Relaxed structures from a DFT study of a free-standing (-111) film of 3 cation layers cut from monoclinic (P21/c) ZrO2; in-plane lattice relaxed, with areas as cut, bare

They can include metastable forms, forms that only their symmetry keeps from distorting, and reference structures, such as a clean host or a free molecule. Many lattices were held, and may come from another functional. Learned potentials proposed many of the starting structures, and made any amorphous part.

A film (24 O and 12 Zr atoms), relaxed in r2SCAN+rVV10 with the lattice free:
36
Lattice="6.6055 0.0173 0 3.1978 6.539 0 0 0 22.9" pbc="T T F"
O 8.365 4.424 7
O 5.466 3.543 7.422
O 0.308 0.182 7.523
O 3.329 2.346 7.857
Zr 3.516 4.479 7.89
Zr 5.315 1.59 8.158
O 7.181 6.534 8.225
Zr 2.054 0.868 8.451
Zr 7.044 4.474 8.466
O 7.216 2.327 8.965
O 5.089 5.418 9.184
O 2.362 4.521 9.526
O 5.034 1.903 10.158
O 2.31 1.164 10.538
O 6.785 4.238 10.789
Zr 6.973 2.079 11.086
O 0.146 0.015 11.186
Zr 5.289 5.631 11.342
Zr 8.68 5.017 11.558
O 4.02 4.075 11.714
Zr 3.796 2.029 11.815
O 7.183 6.41 12.111
O 1.854 2.928 12.362
O 5.737 2.205 12.743
O 5.001 6.11 13.374
O 8.88 5.231 13.716
O 3.555 1.782 13.935
Zr 2.111 3.224 14.449
Zr 6.924 6.175 14.434
Zr 5.457 2.518 14.742
O 6.787 4.115 14.673
O 7.442 1.763 15.044
Zr 3.848 6.151 15.01
O 3.857 3.91 15.377
O 5.305 0.566 15.478
O 5.604 6.225 15.9
